Relaxed point defects in Mg3CdO4 (Pmn21)

Each is one defect in a periodic cell, named by the atoms that it adds and removes. Nearby atoms may have rearranged, and its site needn't be the most stable one. Unless it was free, the lattice is the bulk crystal's, which may come from another functional.

One Mg vacancy (Cd8Mg23O32, charge -1, atomic moments summing to 0.8 μB), relaxed in r2SCAN:
63
Lattice="6.7048 5.798 -5.2691 6.7048 -5.798 -5.2691 -6.7048 5.798 -5.2691" pbc="T T T"
Cd 6.698 4.851 -13.185
O 3.351 6.739 -12.752
O 4.898 3.797 -12.499
O 8.501 3.798 -12.518
Mg 8.346 3.845 -10.553
Mg 1.693 9.667 -10.551
Cd 3.353 0.979 -10.517
Mg 6.704 0.972 -10.542
Cd 10.043 0.997 -10.531
Mg 5.059 3.825 -10.545
Cd 3.309 6.709 -10.502
O 0.03 10.686 -10.159
O 6.703 4.851 -10.127
O -0.299 5.043 -10.08
O 5.174 1.992 -9.881
O 8.226 2.011 -9.874
O 1.548 7.841 -9.864
O 1.555 1.801 -9.705
O 3.547 4.717 -9.748
Mg 10.093 -0.988 -7.958
Cd 0.086 4.795 -7.951
O 8.497 -2.005 -7.906
Mg 3.351 -1.013 -7.92
Mg 5.029 1.942 -7.92
Mg 8.391 1.95 -7.913
Mg -1.687 1.957 -7.893
Mg -3.328 4.772 -7.899
Cd 6.708 4.841 -7.887
Mg -1.682 7.744 -7.89
Mg 1.675 7.746 -7.905
Mg 1.696 1.966 -7.762
Mg 3.326 4.76 -7.811
Cd 6.695 -0.947 -7.694
O 3.388 0.913 -7.468
O -3.349 6.712 -7.493
O 3.344 6.735 -7.5
O 4.851 -2.04 -7.22
O -0.031 1.133 -7.238
O 6.71 1.204 -7.221
O -1.781 3.795 -7.229
O 4.919 3.772 -7.239
O 8.525 3.792 -7.239
O 0.005 6.94 -7.241
O 1.803 3.795 -7.056
Mg 6.697 -4.751 -5.278
Mg 4.978 -1.963 -5.258
Mg -0.027 0.979 -5.287
Mg 6.685 1.091 -5.256
Mg -1.643 3.857 -5.263
Mg 5.07 3.882 -5.295
Cd 3.437 0.904 -5.223
Mg 1.679 3.844 -4.976
O -0.041 4.883 -4.778
O 1.568 1.868 -4.683
O 3.457 4.73 -4.667
O 5.155 -3.788 -4.585
O 3.297 -1.198 -4.585
O -1.558 1.996 -4.616
O 5.157 2.085 -4.569
O -3.338 4.647 -4.615
Mg -1.686 1.94 -2.656
Mg 1.683 1.898 -2.709
O 0.001 1.156 -1.978

One interstitial O atom (Cd8Mg24O33, charge -2), loosely relaxed in r2SCAN:
65
Lattice="6.7048 5.798 -5.2691 6.7048 -5.798 -5.2691 -6.7048 5.798 -5.2691" pbc="T T T"
Cd 6.733 4.876 -13.181
O 3.396 6.763 -12.814
O 8.548 3.834 -12.536
O 4.883 3.875 -12.501
Cd 10.093 1.022 -10.616
Mg 1.654 3.915 -10.636
Mg 8.377 3.881 -10.579
Cd 3.222 6.761 -10.565
Mg 6.707 1.039 -10.479
Mg 5.026 3.847 -10.542
Mg 1.643 9.654 -10.518
Cd 3.28 0.959 -10.353
O 6.696 4.872 -10.163
O -0.034 10.731 -10.164
O 1.397 2.105 -10.061
O 0.072 4.898 -10.083
O 8.295 2.041 -9.95
O 5.169 2.029 -9.852
O 3.34 4.641 -9.91
O 1.421 7.795 -9.901
Mg 1.492 2.065 -8.085
Mg 10.044 -0.965 -7.96
O 3.061 1.038 -7.998
Mg -1.703 2.035 -7.97
Mg 8.51 2.043 -7.999
Mg 3.309 4.703 -7.938
Cd 6.676 4.695 -7.905
Mg -3.353 4.856 -7.85
Cd -0.04 4.956 -7.897
Mg 1.657 7.775 -7.942
Mg 3.475 -0.911 -7.839
Cd 6.592 -0.872 -7.835
Mg 4.952 1.755 -7.823
Mg -1.706 7.803 -7.828
O 3.296 6.653 -7.584
O 4.902 -2.249 -7.374
O 6.898 1.292 -7.397
O -3.376 6.786 -7.414
O 8.483 -1.955 -7.33
O -0.067 1.189 -7.296
O 4.84 3.707 -7.225
O -1.805 3.84 -7.217
O 1.726 3.816 -7.239
O 8.542 3.831 -7.201
O -0.007 7.027 -7.178
O 4.853 0.125 -6.463
Mg 6.608 -4.728 -5.39
Mg 4.993 -1.709 -5.431
Mg 6.489 0.998 -5.435
Mg -0.007 1.006 -5.336
Mg 1.634 3.876 -5.272
Mg 5.011 3.882 -5.268
Cd 3.331 0.994 -5.244
Mg -1.682 3.83 -5.249
O -0.025 4.881 -4.85
O 5.126 -3.667 -4.666
O -1.591 1.931 -4.722
O 3.324 4.71 -4.66
O 1.522 2.015 -4.615
O -3.355 4.579 -4.595
O 3.268 -1.166 -4.508
O 5.143 2.134 -4.48
Mg -1.713 1.8 -2.777
Mg 1.646 1.952 -2.619
O -0.036 1.039 -2.088

One interstitial O atom (Cd8Mg24O33, charge -1, atomic moments summing to 0.9 μB), loosely relaxed in r2SCAN:
65
Lattice="6.7048 5.798 -5.2691 6.7048 -5.798 -5.2691 -6.7048 5.798 -5.2691" pbc="T T T"
Cd 6.714 4.863 -13.174
O 3.39 6.751 -12.811
O 4.88 3.849 -12.503
O 8.539 3.827 -12.539
Cd 10.085 1.007 -10.595
Mg 1.642 3.893 -10.611
Mg 8.36 3.884 -10.582
Cd 3.24 6.752 -10.564
Mg 6.701 1.04 -10.51
Mg 5.013 3.849 -10.542
Mg 1.648 9.664 -10.527
Cd 3.299 0.968 -10.425
O 0.016 4.906 -10.15
O 6.682 4.87 -10.153
O -0.03 10.721 -10.157
O 1.458 2.069 -9.962
O 8.279 2.045 -9.945
O 3.324 4.638 -9.904
O 1.449 7.81 -9.893
O 5.146 2.013 -9.848
Mg -1.706 2.018 -7.959
Mg 8.507 2.028 -7.995
Mg 1.5 2.059 -7.999
Mg 3.454 -0.976 -7.869
Mg 10.042 -0.98 -7.948
Cd 6.634 -0.907 -7.865
Mg 5.014 1.82 -7.855
Mg 3.313 4.726 -7.934
Cd 6.688 4.741 -7.897
Mg -3.359 4.849 -7.894
Cd -0.051 4.948 -7.927
Mg -1.711 7.796 -7.872
Mg 1.663 7.768 -7.934
O 3.097 1.023 -7.757
O 3.308 6.669 -7.563
O 4.918 -2.228 -7.365
O 6.9 1.251 -7.368
O -3.376 6.776 -7.444
O 8.487 -1.98 -7.302
O -0.072 1.175 -7.284
O 4.855 3.727 -7.238
O -1.814 3.842 -7.24
O 1.721 3.84 -7.246
O 8.542 3.827 -7.217
O -0.02 7.017 -7.208
O 4.831 0.158 -6.58
Mg 6.639 -4.735 -5.351
Mg 4.976 -1.783 -5.417
Mg 6.553 1.04 -5.406
Mg -0.033 1.005 -5.326
Cd 3.293 1.021 -5.26
Mg -1.69 3.843 -5.268
Mg 1.625 3.895 -5.28
Mg 5.008 3.889 -5.275
O -0.038 4.891 -4.856
O 5.135 -3.68 -4.657
O -1.601 1.957 -4.705
O 3.32 4.699 -4.651
O 3.275 -1.123 -4.57
O 1.495 2.033 -4.628
O -3.359 4.639 -4.596
O 5.119 2.104 -4.538
Mg -1.701 1.807 -2.757
Mg 1.651 1.952 -2.647
O -0.016 1.069 -2.052

One interstitial Cd atom (Cd9Mg24O32, charge +2), loosely relaxed in r2SCAN:
65
Lattice="6.7048 5.798 -5.2691 6.7048 -5.798 -5.2691 -6.7048 5.798 -5.2691" pbc="T T T"
Cd 6.694 4.863 -13.173
O 3.304 6.69 -12.74
O 8.491 3.818 -12.511
O 4.851 3.854 -12.498
Mg 1.743 3.974 -10.957
O 1.508 2.027 -10.668
Cd 3.375 0.919 -10.558
Mg 8.347 3.822 -10.558
Cd 10.06 1.009 -10.538
Mg 6.682 1.085 -10.468
Mg 4.986 3.835 -10.537
Cd 3.293 6.706 -10.491
Mg 0.032 6.778 -10.513
Mg 1.663 9.627 -10.504
O 6.671 4.812 -10.162
O -0.001 10.658 -10.16
O 0.054 4.765 -10.071
O 3.269 4.589 -9.905
O 5.101 2.005 -9.821
O 8.259 2.002 -9.83
O 1.54 7.789 -9.842
Cd 0.6 2.714 -8.849
Mg 10.094 -0.972 -8.036
Mg 3.344 -1.026 -7.874
Cd 6.537 -0.915 -7.945
Mg 4.983 1.906 -7.855
Mg 8.367 1.912 -7.873
Mg -3.375 4.701 -7.881
Mg 3.289 4.736 -7.914
Cd 6.687 4.651 -7.941
Mg -1.68 7.831 -7.873
Mg 1.681 7.783 -7.894
Mg -1.779 1.873 -7.797
O 8.455 -1.944 -7.643
Cd -0.089 5.082 -7.627
O -3.316 6.685 -7.614
O 3.302 6.688 -7.501
O 3.431 0.84 -7.264
O 4.834 3.75 -7.252
O -1.777 3.758 -7.263
O 4.866 -2.092 -7.222
O 6.686 1.124 -7.209
O 0.033 1.198 -7.18
O 1.724 3.737 -7.172
O 8.51 3.741 -7.187
O -0.008 7.115 -7.152
Mg 1.875 1.81 -6.756
Mg 6.635 -4.934 -5.612
Mg 5.033 -2.012 -5.279
Mg 5.053 3.83 -5.31
Mg -1.717 3.853 -5.289
Mg -0.089 0.949 -5.097
Mg 1.645 3.939 -5.049
Cd 3.589 0.77 -4.927
O -0.067 4.915 -4.923
O 1.617 1.94 -4.776
O -1.622 2.02 -4.671
O 3.406 4.697 -4.705
O 3.354 -1.323 -4.564
O -3.364 4.663 -4.583
O 5.311 -3.852 -4.541
O 5.254 2.037 -4.549
Mg -1.778 1.911 -2.73
Mg 1.666 1.895 -2.649
O -0.085 1.031 -2.295

One interstitial Cd atom (Cd9Mg24O32, charge +1, atomic moments summing to 0.6 μB), relaxed in r2SCAN:
65
Lattice="6.7048 5.798 -5.2691 6.7048 -5.798 -5.2691 -6.7048 5.798 -5.2691" pbc="T T T"
Cd 6.693 4.874 -13.177
O 3.314 6.699 -12.745
O 4.853 3.845 -12.496
O 8.483 3.807 -12.511
Mg 1.743 3.981 -10.968
O 1.515 2.027 -10.728
Cd 3.372 0.918 -10.564
Mg 8.344 3.814 -10.559
Cd 10.069 1.019 -10.544
Mg 6.677 1.07 -10.473
Mg 4.988 3.829 -10.536
Cd 3.292 6.708 -10.493
Mg 0.029 6.792 -10.526
Mg 1.664 9.633 -10.503
O 6.671 4.808 -10.16
O -0.001 10.664 -10.173
O 0.049 4.792 -10.14
O 3.27 4.583 -9.906
O 5.103 2.001 -9.822
O 8.249 1.996 -9.834
O 1.536 7.798 -9.844
Cd 0.653 2.699 -8.863
Mg 10.107 -0.964 -8.034
Mg 3.334 -1.027 -7.865
Cd 6.53 -0.91 -7.927
Mg 4.974 1.906 -7.858
Mg 8.372 1.917 -7.881
Cd 6.686 4.645 -7.94
Mg -3.377 4.704 -7.881
Mg 3.285 4.734 -7.912
Mg -1.676 7.822 -7.874
Mg 1.666 7.772 -7.895
Mg -1.762 1.891 -7.793
O 8.465 -1.932 -7.656
Cd -0.072 5.038 -7.672
O -3.316 6.684 -7.628
O 3.292 6.685 -7.515
O 3.428 0.837 -7.252
O 4.831 3.748 -7.253
O 4.85 -2.097 -7.217
O 6.686 1.149 -7.219
O 8.512 3.741 -7.185
O -1.805 3.764 -7.235
O -0.016 7.087 -7.154
O 0.025 1.187 -7.149
O 1.761 3.74 -7.116
Mg 1.869 1.81 -6.738
Mg 6.632 -4.926 -5.62
Mg 5.038 -2.015 -5.274
Mg 5.05 3.837 -5.312
Mg -1.717 3.858 -5.275
Mg -0.095 0.947 -5.077
Mg 1.651 3.942 -5.034
Cd 3.591 0.769 -4.918
O -0.068 4.91 -4.904
O 1.613 1.935 -4.754
O -1.627 2.024 -4.66
O 3.414 4.705 -4.696
O 3.35 -1.334 -4.562
O -3.369 4.662 -4.571
O 5.317 -3.852 -4.54
O 5.258 2.05 -4.549
Mg -1.789 1.912 -2.724
Mg 1.663 1.901 -2.635
O -0.095 1.029 -2.305

O in place of one Mg atom (Cd8Mg23O33, charge +2, atomic moments summing to 1.7 μB), loosely relaxed in r2SCAN:
64
Lattice="6.7048 5.798 -5.2691 6.7048 -5.798 -5.2691 -6.7048 5.798 -5.2691" pbc="T T T"
Cd 6.696 4.831 -13.082
O 3.375 6.738 -12.808
O 4.877 3.797 -12.489
O 8.514 3.797 -12.489
Mg 1.609 3.962 -10.576
Mg 1.772 9.57 -10.557
Cd 3.336 0.931 -10.509
Cd 10.049 0.928 -10.51
Mg 6.695 1.033 -10.533
Mg 5.019 3.844 -10.522
Mg 8.372 3.844 -10.522
Cd 3.34 6.701 -10.536
O -0.01 1.42 -10.322
O 6.695 4.842 -10.054
O -0.009 4.938 -10.125
O -0.01 10.311 -10.03
O 5.107 1.996 -9.88
O 8.282 1.996 -9.88
O 3.309 4.6 -9.872
O 1.195 2.06 -9.816
O 1.567 7.775 -9.847
Mg 3.341 -1.009 -7.904
Mg 10.05 -1.009 -7.904
Cd 6.696 -0.911 -7.905
Mg 5.001 1.947 -7.919
Mg 8.391 1.948 -7.919
Mg -3.345 4.78 -7.908
Mg 3.327 4.779 -7.908
Cd -0.009 4.893 -7.872
Mg -1.695 7.745 -7.876
Mg 1.676 7.745 -7.877
Cd 6.695 4.787 -7.809
Mg -1.641 1.93 -7.743
Mg 1.624 1.93 -7.743
O 3.312 0.94 -7.537
O -3.377 6.722 -7.452
O 3.358 6.722 -7.451
O 4.898 -1.996 -7.231
O 8.493 -1.997 -7.231
O 6.696 1.187 -7.247
O -1.799 3.793 -7.246
O 1.781 3.793 -7.245
O 4.865 3.786 -7.235
O 8.525 3.786 -7.235
O -0.009 6.979 -7.224
O -0.009 1.092 -7.15
Mg 5.078 -1.835 -5.307
Cd 3.347 0.902 -5.266
Mg 6.697 1.061 -5.277
Mg 4.913 3.771 -5.288
Mg -1.66 3.874 -5.281
Mg 1.641 3.872 -5.28
Mg -0.01 0.986 -5.186
O -0.009 4.889 -4.863
O 3.377 -1.199 -4.602
O -1.584 2.013 -4.643
O 1.565 2.012 -4.643
O 5.121 1.976 -4.577
O -3.345 4.66 -4.599
O 3.326 4.659 -4.599
O 5.501 -3.737 -4.547
Mg -1.771 1.998 -2.689
Mg 1.752 1.997 -2.689
O -0.009 1.179 -2.308

O in place of one Mg atom (Cd8Mg23O33, charge -4), loosely relaxed in r2SCAN:
64
Lattice="6.7048 5.798 -5.2691 6.7048 -5.798 -5.2691 -6.7048 5.798 -5.2691" pbc="T T T"
Cd 6.756 4.925 -13.371
Mg 3.398 4.859 -13.136
O 3.413 6.834 -12.782
O 4.992 3.847 -12.529
O 8.524 3.845 -12.531
Cd 9.803 0.835 -10.656
Mg 6.704 0.97 -10.573
Mg 5.111 3.918 -10.572
Mg 8.415 3.867 -10.564
Cd 3.438 0.904 -10.533
Cd 3.379 6.877 -10.53
Mg 1.713 9.958 -10.481
Mg 0.008 1.13 -10.431
O -0.194 10.615 -10.345
O 6.788 4.838 -10.026
O 5.176 2.04 -9.949
O 8.176 2.053 -9.891
O 3.568 4.82 -9.927
O 1.565 8.024 -9.9
O 1.656 0.53 -9.483
O 0.203 2.816 -9.291
Cd 0.163 4.778 -8.24
Mg -1.492 2.034 -8.106
Mg 3.365 -0.93 -7.987
Mg 1.538 1.952 -8.037
Mg 5.042 2.014 -7.979
Mg 3.305 4.792 -8.035
Mg 1.681 7.816 -7.964
Mg 8.477 2.07 -7.935
Mg -3.24 4.791 -7.882
Mg -1.632 7.8 -7.918
Cd 6.715 4.902 -7.756
O 8.545 -1.985 -7.571
O 3.307 6.75 -7.606
Cd 6.748 -0.874 -7.491
O 3.459 0.992 -7.453
O -3.277 6.748 -7.495
O 6.76 1.375 -7.307
O 4.856 3.836 -7.336
O 0.044 6.936 -7.288
O 4.861 -1.99 -7.195
O -1.7 3.819 -7.246
O 8.584 3.901 -7.194
O -0.06 1.071 -7.125
O 1.881 3.792 -7.135
Mg 4.874 3.907 -5.381
Cd 3.531 0.814 -5.253
Mg 6.686 1.353 -5.34
Mg -1.484 3.803 -5.295
Mg 5.181 -2.077 -5.197
Mg 0.047 0.947 -5.219
Mg 1.668 3.793 -5.138
O 6.236 -0.446 -5.049
O 4.851 -4.012 -4.817
O 0.058 4.898 -4.754
O 1.646 1.874 -4.625
O 5.103 2.183 -4.581
O -3.122 4.532 -4.644
O 3.318 4.666 -4.575
O 3.379 -1.262 -4.548
O -1.429 1.999 -4.52
Mg 1.74 1.962 -2.666
Mg -1.665 1.978 -2.566
O 0.073 1.233 -1.908

O in place of one Mg atom (Cd8Mg23O33, charge -1, atomic moments summing to 0.9 μB), loosely relaxed in r2SCAN:
64
Lattice="6.7048 5.798 -5.2691 6.7048 -5.798 -5.2691 -6.7048 5.798 -5.2691" pbc="T T T"
Cd 6.722 4.858 -13.18
O 3.359 6.726 -12.765
O 4.921 3.783 -12.506
O 8.528 3.79 -12.52
O 0.599 4.528 -10.732
Mg 8.378 3.835 -10.558
Mg 1.718 9.675 -10.552
Mg 0.02 1.011 -10.543
Cd 3.331 1.026 -10.509
Mg 6.721 1.011 -10.537
Cd 10.053 0.955 -10.525
Mg 5.066 3.832 -10.543
Cd 3.348 6.661 -10.504
Mg 0.041 6.925 -10.548
O 6.742 4.833 -10.147
O 0.045 10.65 -10.148
O 5.193 1.989 -9.877
O 8.252 2.005 -9.864
O -0.408 5.091 -9.861
O 1.588 7.837 -9.873
O 3.588 4.716 -9.756
O 1.54 1.804 -9.733
O 8.502 -2.015 -8.024
Mg 3.358 -1.011 -7.934
Mg 10.112 -1.003 -7.947
Mg -1.674 1.931 -7.9
Mg 5.034 1.94 -7.923
Mg 8.406 1.94 -7.907
Mg 3.378 4.749 -7.853
Mg -3.328 4.766 -7.905
Cd 6.711 4.832 -7.912
Mg -1.67 7.741 -7.899
Mg 1.708 7.747 -7.914
Cd 6.693 -0.961 -7.849
Mg 1.713 1.942 -7.82
Cd 0.114 4.78 -7.561
O 3.408 0.901 -7.468
O -3.326 6.703 -7.503
O 3.352 6.728 -7.477
O 4.877 -2.03 -7.235
O -0.016 1.14 -7.228
O 6.715 1.158 -7.233
O -1.793 3.771 -7.234
O 4.954 3.753 -7.226
O 8.53 3.782 -7.243
O 0.027 6.956 -7.245
O 1.896 3.743 -7.04
Mg 4.965 -2.043 -5.285
Mg -0.022 0.965 -5.284
Mg -1.667 3.832 -5.26
Mg 5.101 3.853 -5.291
Cd 3.431 0.899 -5.242
Mg 1.743 3.796 -4.95
O -0.012 4.873 -4.91
O 1.58 1.827 -4.67
O 3.505 4.705 -4.655
O 5.17 -3.822 -4.59
O 3.341 -1.211 -4.595
O -1.533 2.003 -4.604
O 5.186 2.034 -4.584
O -3.319 4.661 -4.621
Mg -1.681 1.921 -2.656
Mg 1.689 1.879 -2.695
O 0.004 1.14 -1.978

O in place of one Mg atom (Cd8Mg23O33, charge -3, atomic moments summing to 0.9 μB), loosely relaxed in r2SCAN:
64
Lattice="6.7048 5.798 -5.2691 6.7048 -5.798 -5.2691 -6.7048 5.798 -5.2691" pbc="T T T"
Cd 6.768 4.917 -13.354
Mg 3.388 4.842 -13.157
O 3.391 6.814 -12.78
O 4.987 3.858 -12.54
O 8.538 3.853 -12.53
Cd 3.471 0.911 -10.553
Cd 9.866 0.876 -10.625
Mg 6.723 0.992 -10.554
Mg 5.105 3.913 -10.579
Mg 8.416 3.876 -10.567
Mg 0.027 1.03 -10.511
Cd 3.352 6.829 -10.524
Mg 1.733 9.911 -10.496
O -0.154 10.591 -10.319
O 6.786 4.846 -10.053
O 5.195 2.047 -9.932
O 8.223 2.056 -9.885
O 3.564 4.798 -9.902
O 1.577 8.001 -9.894
O 1.657 0.678 -9.542
O 0.047 2.853 -9.363
Cd 0.113 4.858 -8.156
Mg 3.396 -0.944 -7.955
Mg 1.558 1.917 -8.015
Mg -1.577 2.013 -7.983
Mg 5.026 2.005 -7.965
Mg 3.309 4.792 -8.015
Mg 1.695 7.823 -7.954
Mg 8.458 2.057 -7.923
Mg -3.255 4.797 -7.896
Mg -1.635 7.807 -7.918
Cd 6.705 4.865 -7.799
O 8.543 -2 -7.578
Cd 6.761 -0.877 -7.557
O 3.331 6.757 -7.559
O -3.281 6.746 -7.517
O 3.444 0.977 -7.436
O 6.746 1.348 -7.3
O 4.848 3.827 -7.311
O 0.049 6.973 -7.262
O 4.893 -2.006 -7.181
O -0.055 1.089 -7.154
O -1.715 3.834 -7.232
O 1.821 3.776 -7.214
O 8.579 3.89 -7.206
Mg 4.903 3.892 -5.363
Mg 6.695 1.333 -5.332
Mg -1.507 3.824 -5.282
Mg 5.178 -2.023 -5.198
Cd 3.498 0.841 -5.238
Mg 0.036 0.956 -5.238
Mg 1.664 3.803 -5.176
O 6.326 -0.472 -4.977
O 0.06 4.905 -4.772
O 4.969 -4.006 -4.703
O 3.391 -1.255 -4.564
O 1.626 1.897 -4.645
O -1.457 2 -4.563
O 5.109 2.16 -4.583
O -3.142 4.555 -4.616
O 3.324 4.683 -4.614
Mg 1.73 1.95 -2.681
Mg -1.658 1.98 -2.618
O 0.049 1.202 -1.95

O in place of one Cd atom (Cd7Mg24O33, charge +2), loosely relaxed in r2SCAN:
64
Lattice="6.7048 5.798 -5.2691 6.7048 -5.798 -5.2691 -6.7048 5.798 -5.2691" pbc="T T T"
Mg 3.43 4.827 -13.153
Cd 6.705 4.876 -13.176
O 3.43 6.801 -12.768
O 8.468 3.743 -12.514
O 4.951 3.752 -12.494
Cd 10.12 0.946 -10.505
Cd 3.296 0.973 -10.49
Mg 1.705 3.855 -10.52
Mg 5.054 3.857 -10.521
Mg 8.364 3.852 -10.544
Cd 3.347 6.75 -10.524
Mg 1.683 9.647 -10.548
Mg 6.695 0.937 -10.258
O 0.016 10.68 -10.158
O 6.716 4.869 -10.081
O 5.142 1.998 -9.899
O 8.269 1.988 -9.936
O 3.366 4.66 -9.871
O 1.522 7.796 -9.85
O 1.52 2.045 -9.84
Mg 8.457 1.978 -7.958
Mg 3.284 -0.995 -7.921
Mg -1.593 1.978 -7.909
Mg 1.659 2.002 -7.882
Mg 4.97 1.977 -7.933
Mg 3.331 4.808 -7.906
Mg -1.832 7.742 -7.932
Mg 1.789 7.731 -7.936
Cd 6.73 4.837 -7.824
O -0.375 5.019 -7.699
Cd 6.738 -0.953 -7.597
O 3.326 0.938 -7.508
O 3.375 6.727 -7.484
O -3.433 6.764 -7.466
O 4.834 -2.025 -7.323
O 6.72 1.249 -7.338
O 8.609 -2.005 -7.23
O 0.013 1.163 -7.222
O 4.876 3.799 -7.231
O 8.618 3.789 -7.241
O -1.507 4.241 -7.178
O -0.322 6.344 -7.16
O 1.847 3.807 -7.125
Mg 6.704 -4.752 -5.269
Mg 4.994 -1.943 -5.339
O 6.694 -0.901 -5.336
Mg 0.009 1.006 -5.261
Cd 3.333 0.975 -5.276
Mg 6.695 1.081 -5.341
Mg 5.043 3.859 -5.264
Mg 1.696 3.866 -5.173
Mg -1.604 3.917 -5.023
O -1.548 2.026 -4.654
O 5.178 -3.72 -4.574
O 3.359 -1.143 -4.617
O 1.541 2.007 -4.591
O 5.161 1.998 -4.587
O -3.352 4.651 -4.619
O 3.394 4.661 -4.566
O 0.054 4.846 -4.526
Mg 3.322 -0.893 -2.685
Mg -1.678 1.917 -2.677
Mg 1.642 1.967 -2.639
O -0.018 1.168 -1.967

O in place of one Cd atom (Cd7Mg24O33, charge -4), loosely relaxed in r2SCAN:
64
Lattice="6.7048 5.798 -5.2691 6.7048 -5.798 -5.2691 -6.7048 5.798 -5.2691" pbc="T T T"
Cd 6.702 4.643 -13.093
O 4.672 3.8 -12.691
O 8.732 3.804 -12.696
O 3.312 6.669 -12.726
O 6.707 2.771 -11.717
Mg 6.704 0.999 -10.786
Mg 5.195 3.676 -10.719
Mg 8.214 3.677 -10.717
Cd 3.373 0.931 -10.59
Cd 10.031 0.926 -10.593
Mg 1.663 3.795 -10.519
O -0.003 4.773 -10.465
Cd 3.362 6.67 -10.47
Mg 1.706 9.617 -10.491
Mg -0.001 6.692 -10.319
O 6.701 4.931 -10.061
O -0.005 10.618 -10.121
O 1.547 1.915 -9.893
O 3.432 4.53 -9.924
O 1.572 7.78 -9.861
O 5.118 1.878 -9.783
O 8.29 1.877 -9.78
Mg 3.499 -1.013 -7.997
Mg 9.906 -1.014 -7.992
Mg -1.689 1.861 -7.917
Mg 1.682 1.863 -7.916
Mg 3.301 4.705 -7.94
Cd 6.701 4.802 -7.881
Mg 5.026 1.941 -7.842
Mg 8.381 1.941 -7.839
Mg -1.505 7.679 -7.843
Mg 1.492 7.683 -7.841
Cd 6.703 -0.894 -7.748
O -0.004 6.4 -7.603
O -3.355 6.676 -7.55
O 3.353 6.677 -7.551
O 3.389 0.873 -7.463
O -0.003 1.021 -7.273
O 4.92 -2.08 -7.243
O 8.484 -2.082 -7.241
O -1.94 3.6 -7.245
O 1.933 3.601 -7.241
O 4.9 3.797 -7.197
O 8.503 3.798 -7.196
O 6.703 1.222 -7.108
Mg -1.598 3.854 -5.392
Mg 1.594 3.852 -5.387
Mg 6.701 -4.847 -5.282
Mg 5.037 -2.004 -5.252
Mg -0.003 1.003 -5.302
Cd 3.338 0.871 -5.207
Mg 4.993 3.815 -5.224
O -0.002 4.872 -4.766
O 3.268 -1.269 -4.656
O -3.282 4.641 -4.681
O 3.28 4.638 -4.677
O 5.15 -3.883 -4.624
O -1.533 2 -4.624
O 1.529 1.997 -4.625
O 5.128 1.978 -4.592
Mg 3.395 -1.094 -2.671
Mg -1.694 1.92 -2.67
Mg 1.69 1.919 -2.671
O -0.002 1.129 -1.976

O in place of one Cd atom (Cd7Mg24O33, charge +1, atomic moments summing to 0.9 μB), loosely relaxed in r2SCAN:
64
Lattice="6.7048 5.798 -5.2691 6.7048 -5.798 -5.2691 -6.7048 5.798 -5.2691" pbc="T T T"
Mg 3.416 4.81 -13.152
Cd 6.705 4.879 -13.182
O 3.429 6.797 -12.773
O 8.46 3.735 -12.518
O 4.958 3.752 -12.498
Mg 8.364 3.849 -10.55
Cd 3.316 0.964 -10.5
Cd 10.115 0.952 -10.497
Mg 1.691 3.862 -10.515
Mg 5.059 3.852 -10.526
O 0.002 4.892 -10.515
Cd 3.332 6.749 -10.524
Mg 1.683 9.64 -10.548
Mg 6.682 0.917 -10.343
O 0.02 10.685 -10.159
O 6.72 4.874 -10.095
O 5.151 1.999 -9.886
O 8.251 1.984 -9.941
O 3.377 4.659 -9.873
O 1.532 2.031 -9.848
O 1.516 7.798 -9.835
Mg 8.435 1.965 -7.956
Mg 3.303 -1.018 -7.91
Mg -1.599 2 -7.898
Mg 1.672 1.98 -7.893
Mg 4.999 1.964 -7.918
Mg 3.356 4.799 -7.909
Mg -1.825 7.732 -7.93
Mg 1.756 7.711 -7.918
Cd 6.743 4.838 -7.84
O -0.42 5.075 -7.69
Cd 6.737 -0.945 -7.631
O 3.338 0.923 -7.508
O 3.365 6.722 -7.482
O -3.446 6.765 -7.476
O 4.837 -2.035 -7.29
O 6.728 1.254 -7.292
O 8.607 -2.007 -7.215
O 0.01 1.171 -7.219
O 4.902 3.8 -7.238
O 8.624 3.785 -7.244
O -1.566 4.261 -7.153
O 1.914 3.759 -7.134
O -0.351 6.441 -7.147
Mg 6.705 -4.75 -5.274
Mg 5.023 -1.927 -5.319
Mg 0.005 1.014 -5.255
Cd 3.333 0.975 -5.273
Mg 6.691 1.049 -5.314
Mg 5.051 3.855 -5.274
Mg 1.684 3.876 -5.194
Mg -1.592 3.932 -5.064
O -1.56 2.031 -4.659
O 5.179 -3.726 -4.564
O 3.352 -1.149 -4.621
O 1.541 2.011 -4.592
O 5.156 2.006 -4.588
O -3.354 4.643 -4.61
O 3.399 4.661 -4.573
O 0.059 4.847 -4.595
Mg 3.336 -0.896 -2.686
Mg -1.688 1.934 -2.675
Mg 1.637 1.987 -2.635
O -0.026 1.167 -1.972
